Relaxed structures from a DFT study of a regular Si-N bond near the interface of Si3N4 on Si(001)

They can include metastable forms and reference structures, such as a clean host or a free molecule. Learned potentials proposed many of the starting structures, and made any amorphous part.

A reaction's end (H20N72OSi163), relaxed in r2SCAN:
256
Lattice="11.5491 0 0 0 11.5491 0 0.5542 0.4135 28.1478" pbc="T T T"
N 6.87 3.524 0.036
Si 6.578 8.944 0.045
N 11.409 5.021 0.092
N 6.579 10.631 0.141
H 0.105 5.989 0.264
N 4.045 3.943 0.481
N 4.169 0.209 0.585
Si 9.733 0.453 0.805
Si 9.932 4.546 0.979
Si 9.734 8.465 0.965
Si 2.485 3.46 1.149
Si 5.65 3.796 1.221
Si 2.556 11.515 1.24
Si 2.817 7.721 1.322
Si 5.657 11.405 1.425
Si 5.214 7.829 1.541
Si 9.974 2.364 2.222
Si 2.123 5.662 2.341
Si 9.772 6.384 2.37
Si 5.887 5.806 2.51
Si 9.636 10.198 2.482
Si 5.995 1.913 2.582
Si 2.162 9.632 2.573
Si 2.267 1.802 2.704
Si 5.717 9.666 2.935
Si 8.038 2.159 3.726
Si 0.182 6.052 3.699
Si 0.202 2.145 3.792
Si 7.875 6.049 3.769
Si 0.099 9.879 3.768
Si 3.963 5.769 3.884
Si 7.827 9.843 3.951
Si 4.143 1.928 4.055
Si 3.836 9.73 4.218
Si 0.176 4.107 5.11
Si 7.924 4.078 5.114
Si 0.16 7.921 5.14
Si 0.159 0.22 5.194
Si 7.888 0.266 5.222
Si 7.848 7.883 5.24
Si 4.037 3.925 5.298
Si 3.939 7.695 5.315
Si 3.995 0.119 5.49
Si 9.819 4.058 6.515
Si 9.801 0.177 6.598
Si 2.054 4.03 6.562
Si 6.01 4.029 6.553
Si 2.011 7.843 6.611
Si 5.92 7.834 6.591
Si 9.801 7.856 6.552
Si 2.004 0.2 6.687
Si 6.003 0.183 6.677
Si 9.798 2.149 7.912
Si 9.798 5.947 7.935
Si 9.792 9.767 7.947
Si 5.962 2.145 7.971
Si 2.024 2.152 7.983
Si 2.039 5.931 7.959
Si 5.951 5.928 7.951
Si 2.052 9.765 7.971
Si 5.955 9.752 7.962
Si 7.892 2.148 9.307
Si 3.993 2.153 9.289
Si 11.67 2.15 9.345
Si 7.867 5.945 9.304
Si 11.694 5.933 9.336
Si 3.994 5.956 9.281
Si 7.863 9.737 9.326
Si 11.7 9.745 9.347
Si 4.005 9.773 9.297
Si 3.999 0.183 10.586
Si 7.865 0.179 10.587
Si 11.695 0.174 10.62
Si 3.98 4.069 10.674
Si 7.856 4.063 10.705
Si 11.694 4.061 10.738
Si 3.997 7.847 10.691
Si 7.843 7.819 10.724
Si 11.703 7.82 10.743
Si 2.085 0.201 11.948
Si 5.929 0.223 11.914
Si 9.768 11.663 11.949
Si 5.893 4.084 12.039
Si 2.091 4.08 12.088
Si 9.77 4.07 12.08
Si 2.1 7.835 12.111
Si 5.896 7.834 12.095
Si 9.76 7.785 12.09
Si 9.766 2.05 13.243
Si 2.126 2.1 13.34
Si 5.856 2.123 13.308
Si 9.758 9.754 13.342
Si 2.054 9.855 13.326
Si 5.953 9.877 13.275
Si 2.12 5.935 13.586
Si 5.858 5.916 13.55
Si 9.762 5.924 13.572
Si 7.826 2.024 14.527
Si 11.692 1.996 14.552
Si 4.026 10.029 14.574
Si 7.835 9.752 14.682
Si 11.674 9.752 14.689
Si 3.999 2.196 14.787
Si 7.781 5.855 14.919
Si 11.726 5.939 14.945
Si 4.005 5.936 15.102
Si 7.815 11.736 15.937
Si 11.63 3.795 16.002
Si 4.111 8.226 15.97
Si 11.587 11.698 15.981
Si 3.972 0.288 16.134
Si 7.832 3.747 16.074
Si 7.748 7.878 16.148
Si 11.821 7.964 16.238
Si 3.962 3.823 16.556
H 9.604 9.781 17.138
Si 9.662 0.679 17.288
Si 9.771 3.159 17.265
Si 9.725 8.29 17.304
Si 2.348 8.652 17.392
Si 1.916 11.735 17.365
Si 5.991 11.73 17.404
Si 5.892 8.556 17.473
Si 1.697 3.364 17.613
Si 6.151 3.251 17.666
N 6.047 10.161 18.186
N 2.073 10.213 18.252
N 1.482 1.588 18.421
N 6.231 1.578 18.494
N 2.795 7.403 18.52
N 9.833 4.025 18.836
N 1.302 4.556 18.848
H 6.409 6.737 18.831
N 5.67 7.432 18.772
N 6.725 4.358 18.948
H 11.593 7.107 18.863
H 6.779 10.117 18.907
H 2.581 2.198 19.282
N 4.146 5.129 19.448
Si 4.197 6.85 19.432
Si 9.891 11.136 19.412
Si 1.375 7.202 19.494
N 11.106 9.885 19.456
Si 9.807 8.695 19.61
Si 8.294 4.07 19.66
Si 11.358 4.278 19.725
O 3.036 2.918 19.833
Si 1.228 10.091 19.799
Si 0.675 1.327 20.055
N 8.711 10.05 20.104
Si 6.488 1.697 20.244
H 3.978 2.669 20.204
Si 5.516 4.419 20.233
Si 2.591 4.667 20.189
N 10.59 0.828 20.305
H 9.971 1.609 20.502
N 1.587 8.634 20.515
N 7.91 2.607 20.597
N 0.461 2.917 20.608
N 1.831 6.195 20.743
N 5.261 2.796 20.809
N 1.587 11.524 20.792
H 4.001 10.145 20.902
N 9.295 7.753 20.991
N 8.434 5.038 21.08
H 6.12 8.67 21.053
N 4.164 7.207 21.198
N 10.98 5.082 21.256
N 6.034 0.584 21.529
Si 2.542 7.632 21.503
Si 8.348 9.206 21.602
N 5.859 5.218 21.718
H 6.553 5.954 21.689
Si 9.625 6.15 21.686
N 6.623 9.217 21.752
N 3.185 4.41 21.871
N 4.013 10.416 21.885
Si 11.287 3.502 22.024
Si 8.355 3.589 21.992
Si 4.97 1.816 22.236
Si 4.309 5.744 22.236
Si 2.681 11.495 22.213
Si 5.717 10.579 22.302
N 3.248 1.588 22.373
N 9.831 2.783 22.393
H 11.598 8.731 22.459
H 11.042 11.543 22.796
Si 2.576 3.135 22.855
N 11.31 7.952 23.039
N 2.403 8.068 23.081
N 0.875 3.047 23.188
N 8.976 9.536 23.229
N 9.298 6.409 23.42
N 8.02 3.799 23.702
Si 9.827 8.078 23.829
N 2.115 10.849 23.785
N 10.912 11.511 23.807
N 8.25 0.944 23.868
N 5.494 2.054 23.873
Si 9.141 2.411 23.906
N 4.243 5.972 23.949
Si 1.112 7.428 23.929
N 6.068 10.833 24.012
N 1.377 5.79 24.104
H 4.443 7.911 24.248
Si 9.251 11.075 24.182
Si 2.682 9.248 24.269
N 3.106 3.534 24.418
Si 6.625 0.878 24.477
H 0.62 5.276 24.546
Si 8.409 5.314 24.483
N 4.312 8.829 24.667
Si 12.028 2.751 24.818
Si 2.849 5.219 24.762
Si 0.822 11.541 24.766
N 7.068 6.293 24.907
Si 5.515 5.65 25.043
N 10.321 2.504 25.064
Si 4.494 2.809 25.112
N 1.421 8.447 25.305
Si 5.566 9.765 25.284
N 1.325 1.486 25.521
N 10.116 8.395 25.55
N 5.261 4.153 25.826
N 11.977 4.085 25.893
N 8.832 10.833 25.861
N 9.134 4.862 26.015
N 11.909 10.719 26.143
N 6.601 0.997 26.214
Si 10.341 3.711 26.247
N 3.952 1.725 26.334
N 7.003 8.837 26.285
Si 11.684 9.041 26.252
Si 8.838 9.22 26.355
N 2.829 5.359 26.505
Si 6.797 7.075 26.46
N 4.768 10.567 26.531
N 5.216 6.535 26.594
Si 2.324 1.715 26.938
Si 5.056 0.62 27.015
H 4.037 10.034 26.983
Si 8.027 11.928 27.048
Si 4.455 5.084 27.094
Si 1.434 4.577 27.16
H 10.31 3.245 27.631
Si 8.6 5.067 27.682
N 7.822 6.575 27.699
Si 12.015 11.074 27.822
N 9.058 1.328 27.906
N 2.073 3.18 27.934
H 2.99 8.319 28.04
N 11.62 9.246 28.022
N 2.053 11.881 27.992
H 7.76 2.969 28.128
H 8.418 7.299 28.088
N 8.86 8.996 28.064

A reaction's end (H20N72OSi163), relaxed in r2SCAN:
256
Lattice="11.5491 0 0 0 11.5491 0 0.5542 0.4135 28.1478" pbc="T T T"
N 6.863 3.531 0.027
Si 6.569 8.95 0.047
N 11.404 5.029 0.088
N 6.564 10.639 0.126
H 0.109 5.993 0.269
N 4.04 3.938 0.464
N 4.162 0.225 0.575
Si 9.72 0.459 0.8
Si 9.927 4.557 0.979
Si 9.724 8.468 0.972
Si 2.482 3.463 1.145
Si 5.643 3.799 1.213
Si 2.552 11.521 1.239
Si 2.816 7.726 1.324
Si 5.65 11.415 1.415
Si 5.212 7.834 1.544
Si 9.97 2.369 2.219
Si 2.126 5.665 2.342
Si 9.771 6.389 2.375
Si 5.886 5.808 2.508
Si 9.633 10.205 2.483
Si 5.994 1.918 2.577
Si 2.164 9.638 2.574
Si 2.268 1.807 2.704
Si 5.717 9.677 2.929
Si 8.037 2.162 3.725
Si 0.185 6.055 3.701
Si 0.202 2.147 3.789
Si 7.874 6.05 3.77
Si 0.1 9.883 3.767
Si 3.966 5.771 3.886
Si 7.825 9.847 3.952
Si 4.146 1.93 4.054
Si 3.84 9.733 4.219
Si 0.181 4.108 5.11
Si 7.928 4.079 5.115
Si 0.166 7.925 5.141
Si 0.164 0.222 5.194
Si 7.892 0.269 5.224
Si 7.851 7.885 5.24
Si 4.045 3.926 5.299
Si 3.947 7.699 5.317
Si 4.003 0.121 5.491
Si 9.826 4.058 6.515
Si 9.807 0.177 6.599
Si 2.061 4.03 6.562
Si 6.017 4.03 6.558
Si 2.02 7.845 6.612
Si 5.928 7.837 6.597
Si 9.808 7.858 6.552
Si 2.011 0.2 6.687
Si 6.01 0.184 6.682
Si 9.809 2.149 7.914
Si 9.81 5.947 7.934
Si 9.803 9.766 7.95
Si 5.973 2.145 7.977
Si 2.036 2.151 7.983
Si 2.051 5.93 7.957
Si 5.963 5.929 7.956
Si 2.065 9.766 7.973
Si 5.968 9.754 7.971
Si 7.905 2.147 9.312
Si 11.683 2.148 9.345
Si 4.004 2.152 9.292
Si 7.882 5.945 9.307
Si 11.708 5.929 9.334
Si 4.005 5.954 9.284
Si 7.88 9.737 9.336
Si 11.714 9.743 9.349
Si 4.016 9.773 9.304
Si 4.013 0.183 10.594
Si 7.886 0.181 10.598
Si 11.712 0.173 10.622
Si 3.994 4.067 10.678
Si 7.874 4.063 10.709
Si 11.713 4.058 10.738
Si 4.011 7.844 10.696
Si 7.865 7.815 10.733
Si 11.724 7.815 10.742
Si 5.946 0.219 11.919
Si 2.098 0.201 11.954
Si 5.91 4.08 12.039
Si 9.794 11.668 11.961
Si 2.107 4.075 12.094
Si 9.792 4.066 12.081
Si 2.115 7.827 12.118
Si 5.913 7.825 12.097
Si 9.79 7.782 12.097
Si 5.88 2.122 13.311
Si 9.8 2.056 13.259
Si 9.787 9.753 13.346
Si 2.068 9.851 13.326
Si 5.973 9.866 13.273
Si 2.141 2.098 13.351
Si 2.14 5.926 13.599
Si 5.875 5.907 13.555
Si 9.798 5.914 13.576
Si 7.853 2.013 14.527
Si 11.719 2.018 14.587
Si 4.042 10.021 14.566
Si 7.858 9.74 14.675
Si 11.697 9.771 14.704
Si 4.023 2.179 14.788
Si 7.812 5.843 14.903
Si 11.753 5.922 14.971
Si 4.023 5.919 15.118
Si 7.835 11.717 15.929
Si 4.117 8.22 15.969
Si 11.624 11.717 16.008
Si 4.008 0.272 16.13
Si 7.88 3.746 16.062
Si 11.71 3.794 16.082
Si 7.769 7.857 16.132
Si 11.828 7.967 16.235
Si 4.002 3.782 16.577
H 9.607 9.78 17.137
Si 9.676 0.675 17.283
Si 9.799 3.152 17.279
Si 9.731 8.29 17.303
Si 2.343 8.666 17.383
Si 6.019 11.698 17.407
Si 1.97 11.779 17.379
Si 5.914 8.522 17.453
Si 6.212 3.212 17.64
Si 1.783 3.302 17.722
N 6.114 10.114 18.159
N 2.053 10.227 18.235
N 1.527 1.635 18.453
N 6.373 1.558 18.451
N 2.769 7.429 18.545
N 5.661 7.367 18.73
H 6.38 6.649 18.782
N 9.814 4.005 18.868
N 6.672 4.341 18.942
N 1.342 4.521 18.942
H 11.585 7.173 18.904
H 6.839 10.076 18.886
O 4.004 0.522 19.269
N 4.031 5.095 19.431
Si 4.185 6.831 19.398
Si 9.902 11.15 19.41
H 4.105 1.455 19.522
Si 1.357 7.324 19.54
N 11.105 9.883 19.459
Si 9.799 8.705 19.612
Si 8.244 4.076 19.674
H 3.192 11.812 19.732
Si 11.335 4.25 19.758
Si 1.217 10.129 19.777
Si 0.733 1.362 20.038
N 8.72 10.067 20.118
Si 6.469 1.674 20.221
Si 5.39 4.301 20.176
N 10.638 0.842 20.28
Si 2.483 4.891 20.257
H 10.02 1.621 20.488
N 1.632 8.728 20.549
N 7.849 2.631 20.624
N 5.129 2.692 20.68
N 0.49 2.917 20.652
N 1.757 6.328 20.819
N 1.61 11.534 20.778
H 4.049 10.267 20.884
N 9.296 7.76 20.993
N 8.406 5.055 21.092
H 6.125 8.667 21.056
N 4.167 7.17 21.178
N 10.964 5.07 21.271
N 6.047 0.574 21.538
Si 2.589 7.724 21.526
H 6.537 5.776 21.605
Si 8.348 9.212 21.607
N 5.792 5.092 21.661
Si 9.609 6.154 21.689
N 3.106 4.366 21.804
N 6.624 9.213 21.757
N 4.01 10.401 21.897
Si 11.259 3.49 22.046
Si 8.315 3.598 22.003
Si 4.918 1.794 22.163
Si 4.298 5.701 22.206
Si 2.667 11.469 22.239
N 3.193 1.572 22.346
Si 5.722 10.579 22.307
N 9.796 2.783 22.392
H 11.601 8.764 22.481
Si 2.521 3.103 22.83
H 11.027 11.574 22.802
N 11.316 7.972 23.047
N 2.423 8.082 23.112
N 0.836 3.033 23.211
N 8.974 9.541 23.234
N 9.302 6.417 23.424
N 8 3.811 23.714
N 5.454 2.038 23.822
Si 9.828 8.086 23.833
N 2.105 10.839 23.806
N 10.901 11.523 23.813
N 8.235 0.946 23.866
Si 9.115 2.416 23.911
N 4.23 5.944 23.911
Si 1.115 7.43 23.929
N 6.067 10.825 24.016
N 1.369 5.787 24.081
H 4.452 7.929 24.233
Si 9.238 11.081 24.183
Si 2.68 9.245 24.319
N 3.093 3.526 24.37
Si 6.601 0.884 24.451
H 0.607 5.274 24.515
Si 8.401 5.328 24.484
Si 2.835 5.201 24.74
N 4.314 8.823 24.694
Si 11.997 2.744 24.837
Si 0.806 11.541 24.776
N 7.052 6.301 24.889
Si 5.503 5.642 25.018
N 10.29 2.511 25.076
Si 4.476 2.798 25.073
N 1.415 8.432 25.325
Si 5.568 9.769 25.295
N 1.304 1.486 25.531
N 10.108 8.397 25.557
N 5.246 4.141 25.793
N 11.958 4.088 25.894
N 8.82 10.836 25.86
N 9.124 4.884 26.016
N 11.9 10.713 26.148
N 6.586 1.012 26.194
N 3.934 1.732 26.315
Si 10.32 3.725 26.252
N 6.992 8.84 26.285
Si 11.674 9.035 26.264
Si 6.776 7.076 26.447
Si 8.829 9.224 26.358
N 2.821 5.339 26.481
N 4.755 10.579 26.526
N 5.199 6.522 26.569
Si 2.314 1.718 26.94
Si 5.045 0.635 27.004
H 4.048 10.037 27.004
Si 8.011 11.939 27.035
Si 4.447 5.066 27.071
Si 1.424 4.578 27.156
H 10.284 3.259 27.636
Si 8.589 5.082 27.684
N 7.798 6.582 27.692
Si 12.006 11.076 27.827
N 9.044 1.332 27.9
N 2.062 3.183 27.935
H 2.992 8.324 28.04
N 11.612 9.246 28.03
N 2.045 11.884 27.994
H 7.757 2.976 28.121
H 8.39 7.311 28.079
N 8.851 9 28.067

A reaction's end (H20N72OSi163), relaxed in r2SCAN:
256
Lattice="11.5491 0 0 0 11.5491 0 0.5542 0.4135 28.1478" pbc="T T T"
N 6.863 3.532 0.03
Si 6.567 8.954 0.039
N 11.404 5.024 0.088
N 6.561 10.643 0.12
H 0.102 5.992 0.261
N 4.039 3.935 0.474
N 4.16 0.224 0.573
Si 9.717 0.458 0.799
Si 9.928 4.55 0.977
Si 9.722 8.471 0.969
Si 2.479 3.458 1.145
Si 5.644 3.798 1.217
Si 2.55 11.52 1.233
Si 2.817 7.722 1.321
Si 5.649 11.414 1.412
Si 5.214 7.832 1.538
Si 9.969 2.366 2.22
Si 2.125 5.662 2.341
Si 9.77 6.386 2.371
Si 5.887 5.808 2.507
Si 9.632 10.204 2.484
Si 5.994 1.915 2.578
Si 2.164 9.635 2.569
Si 2.266 1.802 2.703
Si 5.718 9.674 2.926
Si 8.037 2.156 3.725
Si 0.183 6.051 3.698
Si 0.201 2.141 3.789
Si 7.875 6.045 3.769
Si 0.1 9.878 3.765
Si 3.966 5.767 3.885
Si 7.825 9.842 3.951
Si 4.145 1.924 4.053
Si 3.839 9.728 4.215
Si 0.181 4.103 5.108
Si 7.928 4.073 5.115
Si 0.165 7.92 5.14
Si 0.165 0.216 5.193
Si 7.893 0.263 5.225
Si 7.852 7.88 5.24
Si 4.044 3.92 5.297
Si 3.948 7.694 5.315
Si 4.003 0.114 5.49
Si 9.826 4.051 6.514
Si 9.809 0.17 6.598
Si 2.061 4.023 6.561
Si 6.017 4.02 6.557
Si 2.019 7.839 6.611
Si 5.928 7.829 6.597
Si 9.808 7.851 6.552
Si 2.012 0.193 6.687
Si 6.011 0.175 6.682
Si 9.81 2.141 7.914
Si 9.809 5.939 7.934
Si 9.805 9.76 7.949
Si 2.036 2.144 7.983
Si 5.974 2.135 7.977
Si 2.051 5.923 7.956
Si 5.962 5.92 7.954
Si 5.971 9.745 7.973
Si 2.066 9.758 7.973
Si 4.005 2.142 9.292
Si 7.907 2.135 9.312
Si 11.684 2.141 9.347
Si 4.004 5.945 9.283
Si 7.88 5.932 9.305
Si 11.708 5.922 9.333
Si 7.885 9.728 9.338
Si 11.715 9.735 9.35
Si 4.017 9.762 9.303
Si 4.014 0.172 10.593
Si 7.89 0.172 10.603
Si 11.714 0.165 10.624
Si 7.875 4.05 10.709
Si 3.994 4.057 10.677
Si 11.712 4.052 10.739
Si 4.012 7.834 10.696
Si 7.871 7.801 10.73
Si 11.723 7.806 10.743
Si 5.946 0.213 11.921
Si 2.101 0.189 11.956
Si 5.91 4.069 12.039
Si 9.798 11.658 11.967
Si 2.108 4.066 12.093
Si 9.791 4.057 12.084
Si 2.114 7.813 12.118
Si 5.92 7.821 12.09
Si 9.791 7.754 12.101
Si 9.807 2.05 13.263
Si 2.141 2.088 13.349
Si 5.871 2.113 13.318
Si 9.776 9.73 13.338
Si 2.064 9.836 13.327
Si 5.971 9.86 13.274
Si 5.897 5.906 13.541
Si 2.143 5.914 13.6
Si 9.814 5.891 13.597
Si 7.852 2.023 14.518
Si 11.728 2.01 14.596
Si 4.039 10.003 14.568
Si 7.854 9.737 14.68
Si 11.683 9.705 14.693
Si 4.011 2.193 14.8
Si 7.817 5.846 14.914
Si 11.776 5.848 15
Si 4.05 5.932 15.087
Si 7.82 11.73 15.918
Si 4.13 8.208 15.977
Si 11.536 11.668 15.954
Si 3.964 0.264 16.118
Si 7.902 3.744 16.064
Si 7.767 7.867 16.149
Si 11.814 3.719 16.162
Si 11.838 7.904 16.238
Si 4.042 3.854 16.545
H 9.645 9.755 17.131
Si 9.648 0.68 17.299
Si 9.83 3.164 17.276
Si 9.747 8.264 17.304
Si 1.872 11.6 17.283
Si 2.349 8.588 17.392
Si 5.994 11.733 17.381
Si 5.913 8.563 17.473
Si 6.206 3.268 17.634
Si 1.965 3.413 17.889
N 2.058 10.147 18.234
N 6.061 10.173 18.173
N 1.557 1.39 18.491
N 6.259 1.584 18.45
N 2.801 7.403 18.563
N 9.813 4.033 18.846
N 5.698 7.474 18.8
N 6.718 4.374 18.935
N 1.251 4.707 18.884
H 6.419 6.759 18.851
H 11.587 7.187 18.937
H 6.788 10.132 18.899
H 2.452 1.347 18.986
Si 9.871 11.118 19.409
O 2.86 3.119 19.532
N 4.147 5.196 19.459
Si 4.225 6.897 19.46
Si 1.381 7.219 19.548
N 11.1 9.883 19.466
Si 9.809 8.678 19.609
Si 8.274 4.085 19.663
Si 11.338 4.306 19.722
H 3.765 2.77 19.805
Si 1.221 10.083 19.799
Si 0.625 1.287 20.144
N 8.697 10.028 20.086
Si 6.447 1.711 20.206
Si 5.481 4.403 20.205
Si 2.576 4.758 20.212
N 10.542 0.808 20.333
H 9.924 1.594 20.518
N 1.619 8.666 20.548
N 7.856 2.628 20.602
N 0.428 2.909 20.581
N 5.158 2.773 20.696
N 1.833 6.249 20.826
N 1.555 11.501 20.833
H 3.979 10.174 20.902
N 9.293 7.752 20.996
H 6.114 8.685 21.042
N 8.421 5.051 21.086
N 4.191 7.223 21.231
N 10.97 5.088 21.26
N 5.995 0.594 21.491
Si 2.576 7.677 21.541
Si 8.338 9.204 21.596
N 5.846 5.157 21.715
H 6.564 5.869 21.689
Si 9.617 6.152 21.693
N 6.614 9.233 21.744
N 3.177 4.396 21.855
N 3.996 10.418 21.892
Si 11.259 3.505 22.009
Si 8.318 3.599 21.993
Si 4.91 1.831 22.163
Si 4.314 5.729 22.235
Si 2.66 11.483 22.241
N 3.193 1.593 22.334
Si 5.705 10.594 22.288
N 9.802 2.79 22.379
H 11.6 8.743 22.463
Si 2.545 3.138 22.837
H 11.036 11.522 22.797
N 11.311 7.969 23.05
N 2.409 8.088 23.117
N 0.846 3.05 23.173
N 8.967 9.541 23.222
N 9.296 6.416 23.425
N 8.005 3.808 23.706
N 5.453 2.056 23.818
Si 9.823 8.087 23.829
N 2.11 10.854 23.816
N 10.899 11.514 23.807
N 8.233 0.952 23.852
Si 9.124 2.419 23.897
N 4.236 5.964 23.943
Si 1.109 7.439 23.94
N 6.056 10.843 23.998
N 1.369 5.799 24.099
H 4.445 7.927 24.24
Si 9.232 11.082 24.172
Si 2.678 9.255 24.313
Si 6.6 0.897 24.446
N 3.077 3.533 24.401
H 0.608 5.284 24.532
Si 8.402 5.323 24.484
N 4.312 8.83 24.689
Si 12.012 2.759 24.809
Si 2.838 5.218 24.754
Si 0.802 11.546 24.776
N 7.057 6.299 24.9
Si 5.508 5.646 25.037
N 10.305 2.513 25.055
Si 4.473 2.807 25.081
N 1.412 8.447 25.33
Si 5.567 9.778 25.28
N 1.303 1.494 25.52
N 10.104 8.404 25.552
N 5.248 4.143 25.807
N 8.812 10.842 25.849
N 11.965 4.09 25.886
N 9.126 4.871 26.014
N 6.586 1.018 26.188
Si 10.329 3.716 26.243
N 11.886 10.726 26.151
N 3.934 1.73 26.314
N 6.994 8.843 26.28
Si 11.669 9.046 26.263
Si 8.827 9.23 26.352
N 2.823 5.352 26.497
Si 6.786 7.078 26.455
N 4.763 10.582 26.521
N 5.211 6.523 26.591
Si 2.311 1.72 26.931
Si 5.046 0.636 27.001
H 4.051 10.039 26.99
Si 8.01 11.942 27.029
Si 4.449 5.071 27.084
Si 1.425 4.578 27.154
H 10.299 3.248 27.626
Si 8.594 5.076 27.681
N 7.816 6.584 27.693
Si 12.003 11.081 27.828
N 9.044 1.332 27.896
N 2.062 3.182 27.932
H 2.989 8.319 28.038
N 11.611 9.251 28.031
N 2.043 11.886 27.988
H 7.753 2.976 28.118
H 8.41 7.31 28.081
N 8.851 9.01 28.063
